Relaxed surfaces of Mg2Ga2Te2Se3 (P-3m1)

Miller indices refer to the conventional cell with roughly a = 4.1 Å, c = 16.5 Å. A slab's termination, or an adsorbate's site, needn't be the most stable one. Unless it was free, the lattice is the bulk crystal's, which may come from another functional.

A (0001) slab (2 Ga, 2 Mg, 3 Se and 2 Te atoms), relaxed in r2SCAN+rVV10:
9
Lattice="4.0383 0 0 -2.0192 3.4973 0 0 0 27.2453" pbc="T T F"
Te 2.019 1.166 7.167
Ga 0 2.332 8.417
Se 0 2.332 10.731
Mg 2.019 1.166 12.055
Se 0 0 13.623
Mg 0 2.332 15.191
Se 2.019 1.166 16.514
Ga 2.019 1.166 18.828
Te 0 2.332 20.078
